Relaxed structures: amorphous SiO2/HfO2 with an oxide layer of 75% Nd and 25% W

Each slab has the added oxide between SiO2 below and HfO2 above. Learned potentials melted, quenched and relaxed it. DFT then relaxed only its middle, for up to 12 steps.

A slab (Hf24Nd6O111Si24W2), relaxed in r2SCAN:
167
Lattice="10.5 0 0 0 10.5 0 0 0 30" pbc="T T F"
O 3.003 5.303 5.331
O 2.218 7.992 5.365
O 0.328 6.162 5.564
O 0.389 10.054 5.601
O 3.007 0.001 5.894
O 3.948 2.685 5.885
Si 1.937 6.441 5.869
O 8.006 0.011 6.022
O 5.602 4.932 6.111
O 9.13 8.247 6.09
Si 1.809 9.397 6.127
Si 4.059 4.326 6.177
O 8.254 5.712 6.329
Si 9.542 6.713 6.442
Si 9.46 9.825 6.385
Si 3.913 1.186 6.604
O 5.473 0.71 6.76
Si 6.841 5.403 7.109
Si 6.946 0.243 7.266
O 2.064 6.485 7.495
O 3.537 4.511 7.658
O 1.465 8.93 7.689
O 6.519 6.773 7.932
O 9.767 10.467 7.875
O 3.166 1.264 8.049
O 10.076 6.903 7.969
O 6.835 9.361 8.136
O 7.665 1.368 8.217
O 7.048 4.171 8.164
Si 1.074 7.456 8.33
Si 9.141 1.09 8.891
Si 6.793 7.977 8.991
O 10.055 2.446 9.127
Si 3.394 4.593 9.235
O 5.383 1.961 9.254
Si 6.176 3.403 9.356
Si 4.003 1.093 9.459
O 2.055 3.697 9.501
O 4.88 4.267 9.831
O 8.152 7.665 9.824
O 4.428 10.086 9.787
O 3.195 6.047 9.873
O 0.964 7.414 9.927
Si 0.561 3.374 10.086
O 5.678 8.003 10.157
O 8.949 0.457 10.363
O 10.461 4.871 10.437
O 7.309 3.347 10.516
O 3.035 1.455 10.679
Si 0.427 6.328 11.028
Si 4.724 9.045 11.01
O 0.8 2.521 11.449
Si 3.222 6.591 11.395
Si 8.197 7.6 11.443
O 3.373 8.185 11.364
Si 8.372 0.272 11.841
O 9.697 7.052 11.829
O 7.931 9.153 11.95
Si 2.088 1.647 11.965
O 1.744 6.161 11.995
Si 7.327 3.067 12.102
O 7.139 6.546 12.085
O 7.152 1.403 12.193
O 4.434 5.913 12.232
O 5.298 9.59 12.384
O 3.102 2.751 12.787
O 8.745 3.441 12.809
O 6.225 4.085 12.771
O 1.682 0.44 12.903
Si 5.937 5.729 12.856
O 9.267 0.437 13.131
Nd 6.731 9.8 14.21
Si 9.21 3.772 14.334
O 0.118 4.658 14.295
O 5.871 6.332 14.342
Nd 0.223 9.806 14.332
W 3.148 3.358 14.493
O 1.319 7.577 14.523
O 2.813 5.137 14.588
O 8.611 8.65 14.899
O 8.048 4.58 15.107
O 9.468 2.412 15.206
O 1.814 2.513 15.235
O 4.655 3.022 15.31
W 0.91 6.054 15.307
O 6.421 0.827 15.899
Nd 4.168 6.876 15.979
Nd 7.634 6.878 15.968
O 5.847 8.46 15.974
O 9.954 6.415 16.175
O 0.987 0.273 16.381
Nd 6.996 2.926 16.482
Hf 0.302 2.266 16.778
O 1.991 6.017 16.767
O 5.614 5.28 16.903
O 3.314 8.858 17.139
O 1.606 3.507 17.548
O 9.238 3.499 17.613
Nd 5.627 9.984 17.652
Hf 2.014 9.966 17.992
O 7.685 8.644 18.275
O 3.55 0.783 18.47
O 7.521 0.872 18.499
O 0.015 1.161 18.54
O 0.209 8.972 18.469
O 3.795 6.37 18.575
Hf 2.036 5.064 18.712
O 7.45 5.927 18.702
O 0.265 6.245 18.694
O 6.286 3.233 18.826
Hf 5.443 5.055 18.835
Hf 9.047 10.027 18.929
Hf 9.262 4.883 19.081
O 3.702 3.874 19.425
O 5.501 8.621 19.803
O 0.654 4.055 19.864
O 2.236 8.82 19.889
Hf 3.716 1.977 20.045
Hf 7.332 7.545 20.038
Hf 7.271 2.028 20.112
Hf 0.375 7.654 20.113
Hf 3.806 7.618 20.188
Hf 0.1 2.239 20.261
O 8.763 3.388 20.335
O 9.034 8.737 20.45
O 5.469 1.175 20.642
O 1.929 1.304 20.646
O 5.568 6.173 20.609
O 2.055 6.304 20.615
O 8.996 0.859 20.652
O 9.063 6.262 20.671
O 0.248 2.194 22.305
O 3.75 2.192 22.308
O 7.247 2.193 22.304
O 0.257 7.44 22.289
O 3.751 7.44 22.291
O 7.254 7.443 22.29
O 0.252 4.912 22.489
O 3.754 4.91 22.491
O 7.252 4.913 22.483
O 0.254 10.166 22.493
O 3.752 10.165 22.495
O 7.251 10.167 22.499
Hf 2.002 0.781 22.787
Hf 5.501 0.782 22.791
Hf 9.003 0.782 22.788
Hf 2.004 6.027 22.771
Hf 5.503 6.029 22.77
Hf 9.003 6.031 22.769
Hf 0.25 3.446 23.887
Hf 3.753 3.445 23.889
Hf 7.251 3.448 23.884
Hf 0.254 8.689 23.877
Hf 3.752 8.689 23.879
Hf 7.253 8.691 23.881
O 2.002 7.391 24.247
O 5.506 7.397 24.242
O 9.005 7.398 24.242
O 1.998 2.147 24.262
O 5.503 2.15 24.265
O 9 2.152 24.26
O 2.002 4.59 24.305
O 5.503 4.594 24.305
O 8.999 4.596 24.303
O 2.002 9.834 24.308
O 5.499 9.837 24.314
O 9.005 9.838 24.309

A slab (Hf24Nd6O111Si24W2), relaxed in r2SCAN:
167
Lattice="10.5 0 0 0 10.5 0 0 0 30" pbc="T T F"
O 5.545 3.432 5.424
O 0.218 3.483 5.42
O 7.656 1.917 5.493
O 2.867 2.865 5.458
O 0.972 0.906 5.556
O 0.403 8.743 5.613
O 8.999 10.304 5.613
O 10.279 6.094 5.73
O 8.203 4.44 5.829
Si 1.363 2.436 5.947
Si 7.058 3.302 6.041
O 2.228 7.192 6.143
Si 0.024 10.211 6.134
Si 9.795 4.607 6.18
Si 4.264 2.882 6.304
Si 7.805 0.562 6.358
Si 0.621 7.326 6.353
O 6.435 10.212 6.354
O 4.045 9.175 6.603
O 4.459 1.349 6.833
Si 5.028 10.358 7.136
Si 3.308 7.849 7.151
O 4.31 6.599 7.441
O 1.403 2.57 7.568
O 6.815 3.069 7.612
O 4.238 3.925 7.561
O 10.083 4.404 7.791
O 0.079 10.281 7.772
O 8.265 0.832 7.903
O 0.199 7.421 7.938
O 2.075 5.135 7.973
Si 3.682 5.298 8.195
Si 1.043 3.939 8.368
O 2.537 8.238 8.54
O 5.268 10.115 8.715
Si 9.358 0.05 8.824
O 8.554 9.16 9.11
Si 7.321 3.037 9.183
Si 1.118 7.781 9.253
O 8.846 3.016 9.625
O 3.95 5.193 9.761
O 6.531 1.752 9.857
O 0.75 3.584 9.887
O 6.759 4.461 9.862
Si 5.816 0.325 10.071
O 9.786 0.847 10.119
O 1.266 6.386 10.12
O 7.184 7.158 10.243
O 0.629 8.82 10.386
Si 10.222 2.413 10.523
Si 7.914 8.609 10.465
Si 6.826 5.71 10.862
O 6.662 9.638 10.884
O 4.612 0.616 11.13
Si 4.101 4.847 11.313
O 1.06 1.873 11.385
O 9.017 8.553 11.607
O 4.445 3.311 11.683
O 5.39 5.839 11.653
Si 1.342 6.066 11.695
O 9.385 2.864 12.004
O 2.755 5.335 12.069
O 7.914 5.524 12.085
Si 0.16 8.78 12.095
O 0.058 5.198 12.21
Si 4.442 1.786 12.275
O 1.309 7.494 12.471
O 1.167 10.061 12.595
Si 1.456 1.178 12.751
W 9.035 4.338 12.935
O 3.078 1.409 13.008
Nd 4.984 8.462 12.995
O 5.725 1.564 13.266
O 7.5 3.472 13.733
O 10.037 8.626 13.691
O 0.743 1.845 14.003
O 4.668 6.269 14.106
Si 6.887 2.055 14.331
O 3.661 9.313 14.452
O 8.143 1.098 14.603
O 9.672 4.595 14.607
O 6.303 9.03 14.577
Nd 1.479 8.611 14.896
Nd 8.49 9.204 15.224
O 6.042 2.166 15.756
Nd 10.078 2.261 15.781
W 4.423 5.722 15.755
O 3.245 4.401 15.899
O 0.665 6.844 16.036
O 10.477 10.297 15.983
Nd 5.045 10.107 16.172
O 5.927 5.113 16.492
Hf 9.776 5.63 16.535
O 3.886 7.245 16.51
O 8.346 7.248 16.736
O 8.383 3.745 16.799
O 1.85 1.69 16.924
O 0.694 4.209 17.064
O 7.307 10.176 17.057
O 2.269 9.123 17.222
Hf 6.628 3.338 17.372
Hf 0.997 0.05 17.644
Hf 2.456 3.403 17.644
O 9.87 1.498 18.248
O 4.293 2.506 18.173
Hf 3.159 7.716 18.442
O 4.675 9.062 18.352
O 9.489 5.887 18.54
O 9.743 9.201 18.47
O 3.506 5.662 18.649
Hf 8.214 0.305 18.657
Hf 8.297 7.488 18.745
O 6.86 1.767 18.88
O 6.205 4.16 19.203
O 1.609 3.28 19.489
O 6.479 6.958 19.47
O 1.527 7.688 19.611
O 1.334 0.219 19.695
O 7.387 9.314 19.699
Hf 5.152 2.245 19.935
Nd 0.605 5.429 19.985
Hf 5.069 5.551 20.021
Hf 0.128 2.068 20.128
Hf 5.514 9.014 20.153
Hf 0.229 9.08 20.248
O 4.621 0.351 20.54
O 4.145 7.475 20.528
O 9.397 0.374 20.639
O 9.621 3.701 20.629
O 9.435 7.476 20.605
O 4.157 3.836 20.714
O 0.18 2.1 22.273
O 5.429 2.099 22.271
O 0.182 5.601 22.274
O 5.432 5.601 22.273
O 0.181 9.099 22.273
O 5.432 9.099 22.274
O 2.903 2.098 22.468
O 8.153 2.097 22.467
O 2.902 5.596 22.468
O 8.154 5.597 22.469
O 2.904 9.095 22.469
O 8.153 9.097 22.469
Hf 4.016 0.347 22.756
Hf 9.267 0.347 22.756
Hf 4.017 3.846 22.756
Hf 9.268 3.846 22.757
Hf 4.018 7.346 22.758
Hf 9.267 7.348 22.757
Hf 1.431 2.095 23.857
Hf 6.68 2.095 23.857
Hf 1.431 5.595 23.859
Hf 6.682 5.595 23.858
Hf 1.432 9.094 23.858
Hf 6.681 9.095 23.857
O 0.135 0.349 24.23
O 5.385 0.35 24.229
O 0.135 3.849 24.231
O 5.386 3.849 24.229
O 5.385 7.349 24.232
O 0.135 7.351 24.233
O 2.577 0.345 24.279
O 7.827 0.345 24.279
O 2.577 3.845 24.282
O 7.827 3.845 24.281
O 2.576 7.343 24.281
O 7.826 7.345 24.28

A slab (Hf24Nd6O111Si24W2), relaxed in r2SCAN:
167
Lattice="10.5 0 0 0 10.5 0 0 0 30" pbc="T T F"
O 1.528 5.65 5.406
O 10.086 7.745 5.505
O 4.692 8.739 5.547
O 2.357 2.89 5.607
O 7.409 8.107 5.594
O 2.846 0.21 5.655
O 0.362 1.265 5.681
O 3.949 4.829 6.031
O 2.122 8.178 6.026
Si 0.961 7.053 6.088
O 8.904 10.155 6.075
Si 1.901 1.433 6.169
Si 2.369 4.428 6.161
Si 8.849 8.543 6.227
O 8.444 2.309 6.307
O 6.804 4.389 6.32
Si 3.306 9.261 6.253
Si 5.981 8.136 6.357
Si 9.491 1.085 6.527
Si 5.364 5.053 6.801
O 5.612 6.641 6.841
Si 8.04 3.655 7.13
O 9.398 4.539 7.382
O 1.598 4.3 7.617
O 0.579 6.617 7.605
O 6.166 9.104 7.665
O 1.927 1.31 7.802
O 8.875 8.168 7.801
O 3.611 9.394 7.853
O 9.86 1.13 8.114
Si 0.256 5.11 8.12
O 5.057 4.369 8.232
O 7.438 3.297 8.607
Si 4.966 9.235 8.744
Si 0.757 1.27 8.919
Si 8.576 8.081 9.344
Si 6.069 3.747 9.351
O 7.561 6.829 9.442
O 0.079 5.209 9.724
O 4.864 7.919 9.699
O 0.8 2.587 9.845
O 5.092 10.489 9.765
O 0.895 10.449 9.875
O 7.928 9.346 10.111
O 5.273 2.647 10.216
O 9.91 7.709 10.187
O 6.532 4.749 10.507
Si 7.261 6.107 10.851
Si 10.152 6.248 10.893
Si 1.363 2.871 11.348
O 2.969 3.27 11.335
Si 4.782 7.6 11.319
Si 5.246 0.039 11.384
Si 0.548 10.493 11.453
O 8.709 5.846 11.573
Si 8.06 9.963 11.613
O 9.477 0.228 11.711
Si 4.513 2.813 11.651
O 3.64 6.621 11.74
O 6.779 0.425 11.774
O 6.259 6.961 11.777
O 1.298 1.336 12
O 0.786 6.615 11.982
O 4.764 9.121 12.001
O 4.356 1.213 12.122
O 0.712 3.951 12.265
O 1.166 9.293 12.355
O 5.137 3.811 12.718
O 7.997 8.883 12.801
Si 0.944 7.822 13.078
Nd 2.697 5.112 13.223
O 10.091 7.886 13.961
Nd 2.489 1.035 14.119
O 2.053 7.392 14.113
Si 8.509 8.208 14.176
Nd 6.478 4.9 14.351
O 3.174 3.052 14.48
O 8.517 3.753 14.555
O 7.697 6.866 14.603
O 4.456 6.13 14.697
O 0.398 2.027 14.775
O 0.76 4.973 14.834
W 10.176 3.586 15.214
O 8.468 9.052 15.555
O 3.04 0.673 16.164
Nd 1.084 6.895 16.331
W 4.389 6.482 16.479
O 5.717 4.819 16.603
O 5.919 7.484 16.64
O 3.234 7.864 16.648
Nd 3.725 2.795 16.72
O 2.949 5.231 16.805
O 9.442 6.276 16.811
Hf 7.894 7.538 16.794
O 10.058 3.639 16.971
O 1.968 3.074 18.249
O 0.599 8.582 18.179
Nd 2.746 10.043 18.174
O 4.802 1.143 18.416
O 7.958 8.88 18.365
O 0.754 0.764 18.531
O 7.862 3.774 18.516
Hf 9.489 5.008 18.579
O 0.985 5.891 18.604
O 4.466 6.258 18.584
O 7.714 6.305 18.554
O 4.754 8.985 18.603
O 8.02 0.901 18.656
O 4.486 3.748 18.726
Hf 6.183 4.838 18.941
Hf 2.748 4.834 19.039
Hf 9.702 10.137 18.954
Hf 6.253 10.236 19.002
O 9.946 3.413 19.869
Hf 1.143 2.176 19.982
Hf 0.94 7.489 20.022
Hf 8.103 2.368 20.067
Hf 4.459 7.668 20.12
O 2.616 8.577 20.062
Hf 4.464 2.253 20.164
Hf 7.938 7.566 20.188
O 2.815 0.912 20.437
O 6.29 3.403 20.387
O 9.596 6.129 20.408
O 9.71 8.695 20.377
O 6.322 8.752 20.465
O 6.191 0.907 20.606
O 9.728 0.923 20.583
O 2.719 3.488 20.567
O 2.723 6.178 20.582
O 6.197 6.165 20.559
O 0.978 2.053 22.221
O 4.479 2.052 22.223
O 7.981 2.054 22.222
O 0.981 7.301 22.22
O 4.48 7.302 22.218
O 7.979 7.304 22.22
O 0.983 4.776 22.416
O 4.481 4.775 22.417
O 7.981 4.777 22.416
O 0.986 10.027 22.418
O 4.482 10.025 22.418
O 7.981 10.027 22.417
Hf 2.734 0.64 22.708
Hf 6.232 0.641 22.707
Hf 9.733 0.64 22.705
Hf 2.732 5.89 22.704
Hf 6.232 5.891 22.704
Hf 9.732 5.89 22.703
Hf 0.982 3.304 23.805
Hf 4.482 3.305 23.807
Hf 7.982 3.305 23.805
Hf 0.983 8.554 23.805
Hf 4.481 8.553 23.805
Hf 7.981 8.555 23.804
O 2.73 2.012 24.177
O 6.231 2.012 24.177
O 9.732 2.008 24.177
O 9.732 4.45 24.228
O 2.732 4.453 24.234
O 6.232 4.452 24.231
O 2.734 7.262 24.174
O 6.23 7.261 24.175
O 9.73 7.259 24.175
O 2.732 9.702 24.236
O 6.231 9.702 24.233
O 9.732 9.699 24.228

A slab (Hf24Nd6O111Si24W2), relaxed in r2SCAN:
167
Lattice="10.5 0 0 0 10.5 0 0 0 30" pbc="T T F"
O 2.196 9.582 5.315
O 3.457 1.497 5.454
O 4.907 9.695 5.473
O 2.229 6.995 5.6
O 3.56 4.339 5.697
O 10.252 8.343 5.83
Si 3.481 10.419 5.885
Si 1.383 8.343 6.034
O 7.583 8.795 6.085
Si 3.714 2.834 6.384
Si 2.72 5.62 6.364
Si 6.082 9.27 6.55
O 10.402 2.577 6.595
O 9.355 0.16 6.67
O 1.267 4.969 6.684
Si 9.071 9.065 6.741
O 5.261 2.635 6.904
O 6.335 0.138 7.365
Si 0.986 3.529 7.358
O 5.471 8.047 7.413
Si 9.438 1.567 7.451
O 2.467 2.821 7.481
O 3.37 10.364 7.525
O 7.912 2.169 7.603
O 3.667 6.087 7.61
O 1.453 8.596 7.64
Si 6.341 1.71 7.72
O 9.073 8.654 8.329
Si 4.519 7.212 8.422
Si 2.511 9.425 8.543
O 0.241 3.894 8.732
O 10.253 1.353 8.845
O 9.43 6.233 9.07
O 3.45 8.221 9.133
O 5.815 1.789 9.226
O 5.493 6.525 9.517
Si 0.039 5.195 9.625
O 1.713 10.323 9.59
Si 9.15 7.738 9.651
O 1.514 5.883 9.962
Si 0.779 1.059 10.082
O 1.729 2.324 10.422
O 7.697 7.769 10.416
O 4.396 0 10.704
Si 5.259 1.397 10.673
O 10.379 8.152 10.654
Si 6.238 7.174 10.805
O 4.25 2.589 11.085
O 10.329 4.774 11.217
O 0.074 0.657 11.484
O 6.613 1.254 11.537
Si 1.332 5.402 11.537
O 5.139 8.131 11.478
Si 2.736 2.751 11.642
O 2.471 8.739 11.581
Si 4.012 9.285 11.719
O 6.524 5.921 11.867
Si 0.969 8.205 11.898
O 2.452 4.361 11.998
O 1.193 6.691 12.513
O 8.543 0.025 12.941
Si 7.409 1.191 12.936
Si 10.165 0.116 12.974
O 2.458 1.989 12.992
O 8.335 2.561 13.114
O 0.25 9.072 13.063
O 5.127 3.809 13.222
O 4.166 9.828 13.218
W 6.179 5.098 13.473
O 6.814 8.373 13.595
O 6.332 1.138 14.096
O 0.223 0.804 14.339
Si 8.726 3.174 14.562
O 7.521 4.431 14.588
O 5.294 6.142 14.585
O 10.149 3.908 14.673
Si 3.734 9.767 14.765
Nd 1.743 2.76 14.94
O 2.529 8.704 15.004
W 6.78 8.267 15.3
O 3.44 0.667 15.508
O 7.905 6.793 15.469
O 4.983 9.014 15.6
O 2.064 5.053 15.725
O 8.362 2.274 15.847
O 7.568 9.721 15.868
Nd 10.486 6.118 16.013
Nd 6.037 1.186 16.21
Nd 3.502 6.743 16.242
Nd 0.882 9.862 16.189
O 5.784 3.567 16.7
Hf 6.983 5.251 16.702
O 9.701 8.338 16.762
O 8.903 4.93 17.035
O 5.949 7.073 17.065
O 1.107 1.99 17.235
O 1.666 7.645 17.196
Nd 9.289 2.839 17.911
O 7.117 1.753 18.408
O 3.993 1.709 18.463
O 0.644 4.256 18.593
O 3.815 4.263 18.644
O 6.995 4.541 18.633
O 3.822 6.955 18.639
Hf 9.152 8.476 18.645
O 7.256 9.562 18.61
O 0.507 9.728 18.604
Hf 2.232 2.921 18.705
O 3.888 9.408 18.73
Hf 5.556 3.031 18.903
Hf 5.645 8.139 18.994
Hf 2.095 8.12 19.093
O 7.729 7.125 19.167
O 0.013 7.128 19.31
O 9.266 1.484 19.899
Hf 3.902 0.359 20.12
Hf 7.354 0.453 20.073
O 1.999 1.492 20.091
Hf 0.476 5.401 20.221
Hf 3.843 5.566 20.212
Hf 0.337 0.317 20.282
Hf 7.282 5.566 20.292
O 5.61 1.531 20.414
O 5.556 6.757 20.445
O 2.152 6.673 20.497
O 9.107 4.611 20.635
O 5.638 9.503 20.634
O 9.135 9.496 20.606
O 2.173 4.149 20.674
O 5.59 4.22 20.685
O 2.117 9.502 20.699
O 0.373 0.164 22.328
O 3.87 0.163 22.327
O 7.372 0.163 22.329
O 0.373 5.415 22.346
O 3.872 5.414 22.347
O 7.375 5.416 22.346
O 0.375 2.893 22.537
O 3.877 2.89 22.536
O 7.376 2.892 22.538
O 0.373 8.137 22.529
O 3.874 8.138 22.53
O 7.374 8.137 22.529
Hf 2.126 4.006 22.832
Hf 5.625 4.006 22.833
Hf 9.125 4.008 22.832
Hf 2.124 9.255 22.812
Hf 5.625 9.254 22.812
Hf 9.125 9.253 22.812
Hf 0.375 1.417 23.915
Hf 3.875 1.416 23.915
Hf 7.376 1.417 23.916
Hf 0.374 6.673 23.925
Hf 3.874 6.675 23.926
Hf 7.374 6.674 23.927
O 2.125 0.129 24.28
O 5.623 0.129 24.279
O 9.127 0.127 24.28
O 2.122 5.382 24.301
O 5.624 5.382 24.3
O 9.123 5.382 24.301
O 2.123 7.823 24.345
O 5.624 7.824 24.347
O 9.124 7.823 24.347
O 2.126 2.567 24.352
O 5.627 2.567 24.354
O 9.125 2.566 24.354

A slab (Hf24Nd6O111Si24W2), relaxed in r2SCAN:
167
Lattice="10.5 0 0 0 10.5 0 0 0 30" pbc="T T F"
O 2.8 1.732 5.285
O 3.78 4.45 5.379
O 2.109 9.531 5.518
O 5.702 6.305 5.634
O 2.849 6.98 5.711
Si 4.111 5.93 6.029
Si 3.501 2.99 6.068
O 8.087 7.658 6.104
Si 2.239 0.499 6.216
O 0.204 7.961 6.416
Si 1.842 8.138 6.359
O 8.111 5.045 6.506
Si 7.133 6.383 6.506
O 0.777 1.049 6.643
O 4.866 2.257 6.558
O 9.102 10.183 6.621
O 8.94 2.442 6.931
Si 9.228 8.556 6.873
Si 9.775 1.052 7.23
O 2.535 3.349 7.332
O 3.264 0.193 7.497
Si 8.142 3.76 7.532
O 4.159 5.885 7.653
O 6.579 3.515 7.809
O 2.259 8.384 7.928
Si 5.511 2.351 8.032
O 6.653 6.576 8.048
O 4.837 8.443 8.062
Si 3.508 9.333 8.391
Si 5.133 6.892 8.496
O 8.918 8.432 8.464
O 6.283 1.079 8.678
O 9.939 0.973 8.85
Si 2.794 3.078 8.902
O 8.663 4.085 9.042
O 4.367 2.756 9.101
O 10.038 6.41 9.635
O 2.005 1.843 9.656
O 2.354 4.381 9.787
Si 9.603 7.965 9.854
O 3.33 9.693 9.909
Si 6.695 0.323 10.146
O 4.924 6.973 10.1
Si 9.852 0.228 10.229
Si 9.314 5.022 10.166
O 6.279 9.241 10.172
O 0.056 9.255 10.169
O 8.285 0.233 10.545
O 10.433 4.098 10.833
Si 5.511 8.146 11.111
Si 1.711 1.607 11.249
Si 1.488 4.378 11.178
O 8.16 5.433 11.232
O 8.71 7.963 11.212
O 0.147 1.058 11.398
O 6.105 1.11 11.413
Si 3.086 9.503 11.491
O 2.067 8.338 11.878
O 2.58 0.458 11.961
O 1.903 3.023 12.008
O 1.513 5.76 11.967
O 4.533 9.047 12.032
Si 7.955 6.814 12.052
O 6.4 7.251 12.131
Si 2.275 6.959 12.743
O 3.778 6.576 12.937
Si 6.298 1.092 13.076
O 7.565 2.119 13.46
O 4.844 1.457 13.623
O 8.331 6.622 13.586
O 7 10.231 13.739
Nd 9.48 0.466 13.879
O 1.427 7.263 14.101
Nd 5.391 5.687 14.247
O 9.694 8.666 14.567
O 9.637 2.876 14.809
O 1.227 10.292 14.834
O 3.822 4.138 14.9
Si 8.649 7.464 14.969
O 7.166 4.333 15.056
W 7.861 2.75 15.393
W 1.218 8.606 15.422
Nd 3.969 1.707 15.645
O 7.334 8.131 15.65
O 8.545 0.726 15.803
O 6.337 1.783 15.87
Hf 6.818 10.146 15.941
O 9.224 6.425 16.025
O 4.723 6.311 16.226
O 2.774 8.448 16.206
O 4.903 10.057 16.202
Nd 10.424 4.527 16.511
Hf 3.421 4.881 16.678
O 1.676 5.943 16.685
O 1.833 3.008 16.971
O 0.323 8.405 16.998
O 8.477 3.204 17.156
O 4.548 3.296 17.359
Nd 4.888 8.116 17.738
O 6.998 9.566 17.929
Nd 8.647 7.833 18.235
Hf 1.524 7.261 18.44
O 10.261 6.042 18.507
O 3.363 6.11 18.546
O 3.373 0.989 18.577
O 10.262 0.974 18.646
O 6.719 6.644 18.565
Hf 1.578 2.116 18.743
O 6.757 1.652 18.863
Hf 8.698 2.396 19.018
O 2.844 8.714 18.999
Hf 4.865 2.459 19.096
O 0.094 3.449 19.26
O 0.279 8.505 19.544
O 2.894 3.333 19.732
O 5.189 9.224 19.934
O 5.325 4.126 20.017
O 8.243 4.094 19.956
Hf 6.787 10.377 19.997
Hf 6.76 5.578 20.19
O 8.387 9.24 20.152
Hf 3.429 10.196 20.194
Hf 3.475 5.187 20.29
Hf 10.09 5.162 20.253
Hf 10.179 10.205 20.267
O 1.565 0.786 20.614
O 1.538 6.09 20.552
O 4.968 1.128 20.734
O 8.591 1.208 20.716
O 8.581 6.475 20.727
O 4.999 6.472 20.812
O 3.289 5.17 22.369
O 6.789 5.168 22.371
O 10.289 5.17 22.373
O 3.29 10.418 22.37
O 6.789 10.419 22.371
O 10.288 10.42 22.369
O 3.29 2.446 22.566
O 6.79 2.446 22.567
O 10.289 2.447 22.567
O 3.29 7.696 22.567
O 6.791 7.695 22.567
O 10.291 7.698 22.564
Hf 1.538 1.334 22.852
Hf 5.04 1.333 22.854
Hf 8.538 1.335 22.854
Hf 1.539 6.584 22.855
Hf 5.039 6.584 22.855
Hf 8.54 6.583 22.855
Hf 3.29 3.919 23.953
Hf 6.789 3.921 23.955
Hf 10.29 3.919 23.955
Hf 3.29 9.17 23.954
Hf 6.791 9.168 23.954
Hf 10.29 9.169 23.953
O 1.542 5.214 24.327
O 5.035 5.214 24.328
O 8.536 5.215 24.329
O 1.538 10.464 24.325
O 5.039 10.464 24.327
O 8.538 10.464 24.327
O 1.539 2.773 24.378
O 5.039 2.773 24.379
O 8.54 2.775 24.38
O 1.538 8.023 24.379
O 5.04 8.023 24.379
O 8.542 8.023 24.38
